Relaxed structures from a DFT study of Fe on Al's site at the threading screw (c-type) dislocation in AlN (P63mc)

They can include metastable forms and reference structures, such as a clean host or a free molecule. Learned potentials proposed many of the starting structures, and made any amorphous part.

The defect in the dipole's cell (Al335FeN336, charge +1, net moment 2 μB), relaxed in r2SCAN:
672
Lattice="17.0646 -18.8737 2.4891 20.2065 18.8737 -2.4891 0 0 9.9566" pbc="T T T"
N 26.643 11.682 -1.414
N 17.378 11.671 -1.333
N 15.849 14.321 -1.324
N 20.459 11.693 -1.205
N 23.552 11.694 -1.233
N 18.911 14.405 -1.101
Al 14.227 9.887 -1.028
N 22.007 14.404 -1.049
Al 26.67 9.883 -0.866
Al 15.798 7.221 -0.826
Al 17.351 9.88 -0.767
Al 15.799 12.531 -0.829
N 20.454 17.109 -0.795
Al 25.108 7.199 -0.735
Al 20.451 9.888 -0.652
Al 23.558 9.891 -0.686
Al 25.119 12.58 -0.673
Al 17.343 4.504 -0.556
Al 18.897 7.19 -0.645
Al 22.002 7.193 -0.614
Al 18.9 12.583 -0.624
Al 22.008 12.585 -0.573
Al 20.446 4.498 -0.46
Al 23.557 4.501 -0.504
Al 17.346 15.267 -0.514
Al 20.456 15.277 -0.389
Al 18.896 1.809 -0.228
Al 22 1.807 -0.214
N 4.914 4.511 -0.112
N 31.179 1.81 0.003
Al 23.523 -0.886 0.122
Al 1.807 0.888 0.088
Al 4.9 0.886 0.087
Al 35.97 0.885 0.139
N 7.98 4.619 0.091
Al 14.115 -0.923 0.198
Al 7.941 0.93 0.247
N 9.334 2.078 0.171
N 32.819 4.502 0.213
Al 26.583 -0.925 0.295
Al 32.791 0.907 0.272
N 9.597 7.211 0.396
Al 15.766 -3.58 0.493
Al 25.07 -3.595 0.523
Al 6.455 3.599 0.476
N 11.153 9.895 0.536
N 11.065 -4.502 0.601
N 11.158 4.508 0.583
N 29.792 -4.49 0.655
Al 11.063 1.501 0.671
N 29.696 4.485 0.704
Al 12.665 -3.528 0.824
Al 29.744 -1.507 0.787
Al 7.978 6.352 0.802
N 12.708 7.207 0.755
Al 26.603 -6.331 0.883
Al 28.084 -3.741 0.916
Al 31.308 3.518 0.906
Al 9.447 3.775 0.878
N 28.186 7.187 0.895
N 14.257 9.902 0.873
N 12.872 1.963 1.035
N 26.632 9.876 1.033
N 7.978 -4.486 1.056
N 31.522 -1.969 1.114
N 14.28 4.555 1.094
N 15.815 7.212 1.074
N 17.359 9.901 1.131
N 15.802 12.604 1.066
Al 11.131 -6.284 1.181
N 9.562 -1.735 1.221
N 26.615 4.493 1.156
Al 11.116 6.306 1.162
N 25.078 7.19 1.162
N 20.448 9.897 1.249
N 23.539 9.897 1.215
N 25.09 12.596 1.229
Al 9.573 -8.989 1.325
Al 29.736 -6.298 1.259
N 4.901 -4.475 1.347
N 17.343 4.474 1.344
Al 29.781 6.282 1.294
N 18.899 7.184 1.255
N 21.991 7.186 1.287
Al 12.67 8.998 1.312
N 18.902 12.611 1.275
N 21.996 12.604 1.327
N 28.12 1.773 1.386
N 20.439 4.474 1.441
N 23.536 4.479 1.397
N 17.341 15.316 1.376
Al 9.565 -3.616 1.51
N 6.429 -1.774 1.526
Al 28.222 8.984 1.476
Al 14.218 11.687 1.467
N 20.445 15.305 1.509
Al 8.017 -6.298 1.554
Al 31.336 -3.7 1.627
N 34.414 -1.747 1.639
N 15.766 1.748 1.579
N 25.05 1.777 1.594
Al 12.701 3.682 1.555
Al 14.233 6.344 1.572
Al 15.785 9.006 1.618
N 3.351 -1.768 1.668
N 18.876 1.769 1.673
N 21.977 1.772 1.688
Al 28.198 3.672 1.667
Al 26.654 6.314 1.66
Al 25.102 8.99 1.727
Al 17.339 11.688 1.744
Al 26.652 11.654 1.669
Al 15.76 14.387 1.729
Al 17.331 6.296 1.813
Al 18.891 8.989 1.8
Al 21.997 8.992 1.839
Al 23.553 11.687 1.845
Al 6.469 -3.607 1.916
Al 15.768 3.606 1.913
Al 20.44 6.294 1.917
Al 23.546 6.299 1.874
Al 20.445 11.689 1.871
N 17.301 -0.93 1.991
N 20.424 -0.923 1.985
N 23.531 -0.927 2.026
N 1.799 0.927 1.988
N 4.902 0.932 1.993
N 35.952 0.932 2.033
Al 25.092 3.615 1.989
Al 18.881 14.386 1.976
Al 22 14.381 2.028
Al 3.359 -3.599 2.076
N 14.092 -0.977 2.118
N 7.946 0.943 2.112
Al 18.877 3.601 2.078
Al 21.985 3.603 2.1
Al 7.883 -0.884 2.221
N 26.589 -0.937 2.161
Al 10.67 -0.714 2.203
Al 29.305 0.716 2.239
Al 14.133 0.946 2.186
N 32.754 0.97 2.188
N 18.867 -14.372 2.329
N 18.87 -3.61 2.26
N 21.986 -3.61 2.278
Al 4.895 -0.908 2.335
Al 32.798 -0.949 2.262
Al 17.31 0.909 2.337
Al 26.494 0.892 2.317
Al 20.436 17.07 2.276
N 15.743 -14.371 2.424
N 20.428 -6.293 2.437
N 15.75 -3.618 2.389
N 25.096 -3.617 2.427
Al 1.804 -0.907 2.376
Al 35.965 -0.907 2.382
Al 20.42 0.91 2.374
Al 23.507 0.912 2.375
N 10.976 1.003 2.435
N 6.472 3.625 2.382
N 17.313 -11.686 2.513
N 20.425 -11.676 2.481
N 18.872 -8.988 2.517
N 21.98 -8.975 2.549
N 17.316 -6.299 2.491
N 23.544 -6.298 2.533
N 29.613 -1.005 2.532
N 23.522 -11.642 2.6
N 15.763 -9.002 2.632
N 14.195 -11.68 2.694
N 25.099 -8.99 2.729
N 14.206 -6.34 2.691
N 12.635 -3.682 2.729
Al 15.738 -1.768 2.727
Al 18.865 -1.782 2.666
Al 21.971 -1.783 2.686
Al 3.356 1.785 2.672
N 9.552 3.701 2.737
N 8.024 6.331 2.702
N 26.645 -6.319 2.782
N 28.173 -3.689 2.776
Al 25.055 -1.788 2.812
Al 6.436 1.789 2.771
Al 34.406 1.774 2.784
N 31.288 3.68 2.805
Al 17.32 -15.29 2.874
Al 20.423 -15.291 2.852
N 12.639 -8.994 2.888
Al 20.425 -4.477 2.913
Al 14.213 -15.29 3.044
Al 18.877 -12.593 3.03
N 11.072 -11.684 3.004
Al 17.325 -4.479 2.966
Al 23.525 -4.483 3
Al 9.491 1.855 3.042
Al 4.908 4.489 2.963
Al 15.774 -12.592 3.135
Al 21.97 -12.583 3.076
Al 17.332 -9.896 3.143
Al 20.426 -9.885 3.105
Al 18.879 -7.183 3.069
Al 21.973 -7.175 3.096
N 11.082 -6.303 3.082
Al 28.099 -1.858 3.102
N 11.158 6.282 3.063
Al 23.513 -9.867 3.219
N 9.532 -8.992 3.223
Al 15.788 -7.204 3.193
N 29.774 -6.278 3.159
Al 14.24 -4.538 3.176
Al 7.976 4.527 3.223
N 29.737 6.298 3.194
N 12.708 8.977 3.212
Al 14.229 -9.89 3.326
Al 25.067 -7.195 3.274
Al 26.598 -4.519 3.278
Al 12.723 -1.959 3.316
Al 32.895 4.536 3.257
Al 12.669 -12.586 3.384
N 9.422 -3.724 3.38
Al 31.399 1.953 3.361
N 28.191 8.988 3.376
N 14.262 11.678 3.365
Al 26.63 -9.875 3.468
Al 12.678 -7.201 3.479
N 7.955 -6.33 3.455
N 31.281 -3.53 3.516
N 12.669 3.526 3.453
N 28.082 3.736 3.519
N 14.249 6.275 3.466
Al 9.564 7.196 3.467
N 15.808 8.98 3.516
Al 11.122 -9.895 3.628
Al 28.179 -7.189 3.575
N 26.607 6.332 3.559
N 25.079 8.996 3.627
Al 11.121 9.889 3.617
N 17.368 11.681 3.64
N 26.634 11.67 3.57
N 15.836 14.38 3.614
Al 11.099 -4.513 3.666
Al 11.073 4.5 3.681
N 17.348 6.27 3.712
N 18.906 8.977 3.699
N 21.996 8.986 3.74
N 23.547 11.7 3.746
Al 9.566 -7.207 3.84
Al 29.689 -4.503 3.751
N 6.426 -3.575 3.826
N 10.962 -1.371 3.799
N 29.622 1.373 3.818
N 15.786 3.564 3.804
Al 29.767 4.522 3.783
N 20.444 6.274 3.817
N 23.534 6.28 3.775
Al 12.661 7.192 3.844
N 20.454 11.695 3.773
N 25.074 3.581 3.895
N 18.905 14.405 3.879
N 22.007 14.406 3.929
N 3.336 -3.571 3.975
N 18.885 3.573 3.976
N 21.983 3.574 4
Al 28.218 7.206 3.966
Al 14.224 9.882 3.952
N 7.901 -0.866 4.068
N 14.124 0.867 4.101
Al 14.196 4.488 4.148
Al 26.661 9.879 4.116
Al 15.792 12.564 4.124
Al 7.966 -4.593 4.173
Al 9.285 -2.054 4.204
N 4.877 -0.875 4.234
N 32.72 -0.88 4.176
N 17.308 0.877 4.23
N 26.561 0.885 4.166
Al 15.774 7.191 4.151
Al 25.087 7.223 4.247
Al 17.339 9.88 4.206
N 20.464 17.108 4.176
Al 31.016 -1.763 4.252
N 1.786 -0.877 4.275
N 35.933 -0.876 4.274
N 20.426 0.881 4.273
N 23.52 0.881 4.274
Al 12.455 1.765 4.255
Al 27.958 2.053 4.303
Al 26.604 4.6 4.27
Al 18.883 7.188 4.33
Al 20.444 9.889 4.326
Al 23.55 9.9 4.294
Al 25.117 12.584 4.306
Al 4.899 -4.501 4.425
Al 17.311 4.494 4.42
Al 21.99 7.197 4.365
Al 18.896 12.582 4.353
Al 22.005 12.588 4.406
Al 20.429 4.498 4.518
Al 23.533 4.507 4.476
Al 17.345 15.275 4.461
N 15.805 -1.824 4.623
N 18.895 -1.809 4.565
N 22.009 -1.807 4.587
N 3.38 1.812 4.572
Al 15.705 1.803 4.598
Al 20.458 15.278 4.585
Al 6.431 -1.806 4.663
N 25.147 -1.804 4.711
Al 34.334 -1.801 4.664
N 6.518 1.812 4.672
Al 18.858 1.807 4.743
Al 25.059 1.817 4.725
N 34.456 1.826 4.677
N 17.312 -15.258 4.773
N 20.426 -15.259 4.752
N 20.445 -4.495 4.814
Al 3.344 -1.806 4.752
Al 21.971 1.81 4.772
N 14.193 -15.254 4.938
N 18.877 -12.575 4.93
N 17.332 -4.506 4.866
N 23.569 -4.496 4.902
N 28.311 -1.869 4.939
N 9.7 1.859 4.899
N 4.939 4.502 4.866
N 15.76 -12.573 5.034
N 21.986 -12.566 4.977
N 17.329 -9.895 5.043
N 20.436 -9.88 5.006
N 18.885 -7.192 4.97
N 21.997 -7.183 4.997
N 23.544 -9.87 5.118
N 15.788 -7.227 5.092
N 14.266 -4.615 5.072
N 12.911 -2.075 5.149
Al 17.346 -0.882 5.064
Al 20.442 -0.884 5.062
Al 23.556 -0.882 5.108
Al 1.825 0.887 5.066
Al 4.937 0.883 5.076
Al 36.004 0.886 5.104
N 8.058 4.519 5.113
Al 17.318 -17.087 5.178
N 14.209 -9.879 5.225
N 25.112 -7.196 5.172
N 26.69 -4.513 5.171
Al 14.305 -0.927 5.224
Al 26.749 -0.924 5.23
Al 8.13 0.925 5.176
N 31.572 2.068 5.195
N 32.904 4.608 5.156
N 12.65 -12.541 5.275
Al 18.889 -3.578 5.339
Al 32.971 0.932 5.295
Al 18.876 -14.391 5.407
N 26.668 -9.883 5.367
N 12.648 -7.206 5.381
Al 21.993 -3.578 5.356
N 9.611 7.2 5.365
Al 15.775 -14.391 5.502
N 11.09 -9.889 5.528
N 28.234 -7.199 5.474
Al 20.434 -6.275 5.516
Al 15.791 -3.595 5.455
Al 25.102 -3.579 5.515
Al 6.479 3.583 5.471
N 11.157 9.889 5.517
Al 17.334 -11.694 5.591
Al 20.427 -11.684 5.559
Al 18.884 -8.984 5.595
Al 21.977 -8.973 5.63
Al 17.34 -6.285 5.565
Al 23.537 -6.277 5.614
N 11.087 -4.503 5.566
N 29.806 -4.508 5.65
Al 11.182 -1.498 5.65
Al 29.899 1.374 5.618
N 11.179 4.504 5.575
Al 23.514 -11.666 5.688
Al 15.796 -9.002 5.712
N 9.536 -7.201 5.741
N 29.746 4.51 5.677
N 12.705 7.193 5.741
Al 14.237 -11.673 5.767
Al 25.081 -8.984 5.809
Al 14.268 -6.348 5.784
Al 9.58 3.53 5.8
Al 8.018 6.297 5.773
Al 26.639 -6.291 5.857
Al 12.798 -3.771 5.858
Al 28.206 -3.534 5.857
Al 31.444 3.752 5.942
N 28.19 7.203 5.867
N 14.26 9.884 5.851
Al 12.679 -8.993 5.966
N 9.372 -1.959 6.016
N 14.267 4.486 6.03
N 15.809 7.188 6.047
N 26.644 9.898 6.015
N 15.843 12.544 6.025
Al 11.128 -11.676 6.088
Al 11.129 -6.301 6.146
N 7.964 -4.551 6.077
N 28.141 1.901 6.142
N 25.084 7.203 6.148
N 17.368 9.875 6.105
N 31.356 -1.765 6.249
N 12.682 1.736 6.196
N 26.631 4.528 6.172
Al 11.113 6.285 6.152
N 18.903 7.177 6.231
N 20.454 9.893 6.227
N 23.545 9.903 6.194
N 25.103 12.607 6.205
Al 9.574 -8.99 6.301
Al 29.733 -6.292 6.25
N 4.899 -4.469 6.325
N 17.345 4.476 6.322
Al 29.784 6.306 6.265
N 21.996 7.184 6.266
Al 12.672 8.987 6.291
N 18.915 12.598 6.255
N 22.006 12.604 6.306
N 20.447 4.472 6.419
N 23.548 4.472 6.376
Al 14.236 11.667 6.435
N 17.378 15.304 6.372
Al 9.543 -3.678 6.537
Al 31.313 -3.66 6.549
N 15.816 1.776 6.503
Al 12.679 3.617 6.485
Al 14.228 6.299 6.525
Al 28.228 8.998 6.454
N 20.47 15.305 6.485
Al 8.01 -6.339 6.556
N 34.433 -1.758 6.567
N 6.477 -1.745 6.559
N 18.897 1.771 6.644
N 25.133 1.755 6.621
Al 28.221 3.66 6.618
Al 15.786 8.986 6.591
Al 26.677 11.688 6.647
N 3.366 -1.764 6.652
N 22.006 1.77 6.672
Al 26.663 6.335 6.653
Al 25.11 9.003 6.708
Al 17.362 11.651 6.722
Al 15.849 14.274 6.728
Al 17.334 6.294 6.791
Al 18.9 8.978 6.778
Al 22.005 8.991 6.817
Al 23.566 11.692 6.823
Al 6.475 -3.602 6.895
Al 15.775 3.61 6.891
Al 20.446 6.291 6.895
Al 23.555 6.298 6.851
Al 20.458 11.683 6.85
N 17.346 -0.929 6.969
N 20.45 -0.923 6.963
N 23.568 -0.927 7.003
N 1.826 0.928 6.966
N 4.945 0.934 6.971
N 36 0.936 7.008
Al 25.115 3.61 6.967
Al 18.916 14.372 6.955
Al 22.021 14.38 7.006
N 17.333 -17.059 7.076
Al 3.363 -3.596 7.057
N 26.743 -0.958 7.144
N 14.3 -0.94 7.089
N 8.153 0.979 7.096
Al 18.886 3.602 7.053
Al 21.998 3.601 7.081
N 18.887 -3.61 7.239
Al 8.112 -0.943 7.166
Al 11.573 0.718 7.179
Al 14.361 0.887 7.197
Al 26.752 0.941 7.23
N 32.976 0.963 7.159
N 18.882 -14.373 7.307
N 22.001 -3.61 7.256
Al 4.933 -0.906 7.317
Fe 30.222 -0.852 7.259
Al 32.977 -0.86 7.281
Al 35.994 -0.904 7.348
N 30.129 0.8 7.326
Al 17.35 0.912 7.311
Al 23.561 0.91 7.349
Al 20.488 17.069 7.26
N 15.769 -14.363 7.402
N 20.438 -6.295 7.416
N 15.774 -3.621 7.361
N 25.12 -3.611 7.411
N 11.271 -0.999 7.412
Al 1.82 -0.906 7.353
Al 20.444 0.91 7.351
N 6.494 3.621 7.366
N 17.325 -11.682 7.491
N 20.438 -11.68 7.46
N 18.88 -8.989 7.496
N 21.991 -8.983 7.529
N 17.327 -6.301 7.467
N 23.553 -6.296 7.514
N 23.548 -11.672 7.584
N 15.774 -8.991 7.612
Al 18.892 -1.781 7.648
Al 3.383 1.786 7.647
N 14.221 -11.646 7.667
N 25.107 -8.994 7.706
N 14.223 -6.326 7.685
N 26.665 -6.322 7.749
N 12.694 -3.697 7.717
Al 15.81 -1.785 7.749
Al 21.996 -1.782 7.662
Al 6.508 1.771 7.706
N 9.609 3.684 7.705
N 8.037 6.341 7.665
Al 20.439 -15.293 7.83
N 28.24 -3.648 7.765
Al 25.113 -1.768 7.751
Al 34.488 1.797 7.807
N 31.326 3.658 7.807
Al 17.336 -15.29 7.853
N 12.645 -8.982 7.866
Al 17.339 -4.484 7.941
Al 20.437 -4.479 7.891
Al 4.92 4.482 7.945
Al 14.24 -15.273 8.006
Al 18.885 -12.594 8.009
N 11.089 -11.664 7.991
Al 18.886 -7.184 8.047
N 11.088 -6.278 8.047
Al 23.539 -4.478 7.979
Al 12.754 -1.851 8.02
Al 15.786 -12.583 8.11
Al 21.983 -12.592 8.057
Al 17.339 -9.893 8.123
Al 20.433 -9.888 8.084
Al 21.982 -7.179 8.073
Al 31.456 1.828 8.107
N 11.162 6.304 8.053
Al 23.527 -9.884 8.195
N 9.538 -8.971 8.202
Al 15.8 -7.198 8.18
Al 25.079 -7.196 8.244
N 29.783 -6.294 8.152
Al 14.27 -4.522 8.203
Al 26.632 -4.518 8.21
Al 28.137 -1.882 8.229
Al 8.004 4.54 8.152
N 29.736 6.265 8.168
N 12.71 8.99 8.19
Al 14.24 -9.87 8.307
Al 9.521 1.961 8.293
Al 32.914 4.513 8.279
N 14.266 11.678 8.335
Al 12.71 -12.529 8.369
Al 26.634 -9.887 8.445
N 31.446 -3.706 8.43
N 9.576 -3.522 8.435
N 12.822 3.725 8.354
N 14.289 6.331 8.426
N 28.195 8.976 8.354
Al 12.682 -7.189 8.452
N 7.996 -6.272 8.451
N 28.196 3.52 8.532
N 26.644 6.28 8.549
Al 9.566 7.201 8.45
N 15.819 8.997 8.492
Al 11.126 -9.877 8.609
Al 28.185 -7.193 8.559
Al 11.145 4.514 8.64
N 25.094 8.983 8.605
Al 11.12 9.888 8.594
Al 11.172 -4.495 8.664
Al 29.768 -4.509 8.714
N 17.361 6.279 8.693
N 23.547 6.272 8.75
N 18.914 8.975 8.679
N 22.003 8.983 8.718
Al 9.584 -7.186 8.831
N 6.459 -3.56 8.786
N 29.972 -1.322 8.841
N 11.282 1.374 8.776
N 15.818 3.577 8.801
Al 29.811 4.486 8.768
N 20.455 6.273 8.795
Al 12.677 7.207 8.811
N 25.098 3.567 8.862
N 3.36 -3.57 8.956
N 14.342 0.868 9.045
N 18.906 3.574 8.952
N 22.001 3.573 8.979
Al 28.232 7.192 8.954
Al 8.049 -4.484 9.13
N 8.121 -0.863 9.081
N 33.012 -0.851 9.133
Al 14.277 4.595 9.146
Al 9.789 -1.762 9.237
N 4.939 -0.873 9.209
N 36.016 -0.87 9.248
N 17.365 0.878 9.21
N 20.452 0.88 9.25
N 23.558 0.873 9.244
N 26.715 0.86 9.157
Al 12.958 2.056 9.179
Al 26.664 4.517 9.227
Al 31.67 -2.058 9.267
N 1.825 -0.876 9.252
Al 4.933 -4.49 9.401
N 18.867 -1.808 9.549
N 3.353 1.815 9.546
Al 28.17 1.905 9.497
Al 6.54 -1.799 9.579
N 21.985 -1.81 9.562
N 6.441 1.828 9.602
Al 15.812 1.809 9.639
Al 25.118 1.809 9.649
N 20.439 -15.259 9.729
Al 3.389 -1.803 9.723
N 15.728 -1.809 9.65
N 25.085 -1.819 9.651
Al 34.485 -1.805 9.699
N 34.376 1.814 9.709
N 17.325 -15.257 9.753
N 17.307 -4.498 9.844
N 20.428 -4.495 9.792
N 14.215 -15.247 9.912
N 18.878 -12.573 9.909
N 18.873 -7.188 9.949
N 23.543 -4.504 9.879
N 12.545 -1.857 9.878
N 15.764 -12.566 10.01
N 21.99 -12.572 9.957
N 17.321 -9.884 10.022
N 20.432 -9.881 9.984
N 21.986 -7.186 9.973
Al 20.424 -0.884 10.041
N 23.538 -9.875 10.092
N 15.762 -7.198 10.077
N 25.091 -7.216 10.143
N 26.618 -4.586 10.108
N 14.187 -4.517 10.094
N 28.045 -2.012 10.118
Al 17.309 -0.88 10.053
Al 17.346 -17.086 10.16
N 14.204 -9.877 10.207
N 12.656 -12.559 10.269
N 26.665 -9.882 10.346
Al 18.871 -3.577 10.317
Al 21.975 -3.58 10.334
Al 18.886 -14.389 10.385
N 12.633 -7.199 10.35
Al 15.787 -14.381 10.478
Al 20.429 -11.685 10.537
N 11.087 -9.893 10.508
N 28.222 -7.197 10.46
Al 17.327 -6.278 10.548
Al 20.425 -6.275 10.494
Al 17.334 -11.687 10.569
Al 18.879 -8.981 10.574
Al 21.973 -8.975 10.606
Al 23.524 -6.284 10.589
Al 23.518 -11.67 10.657
Al 15.784 -8.986 10.692
N 9.539 -7.195 10.728
Al 14.238 -11.674 10.753
Al 25.071 -8.995 10.785
Al 14.226 -6.295 10.756
Al 12.675 -8.986 10.945
Al 11.125 -11.686 11.063
N 17.306 -17.059 12.06
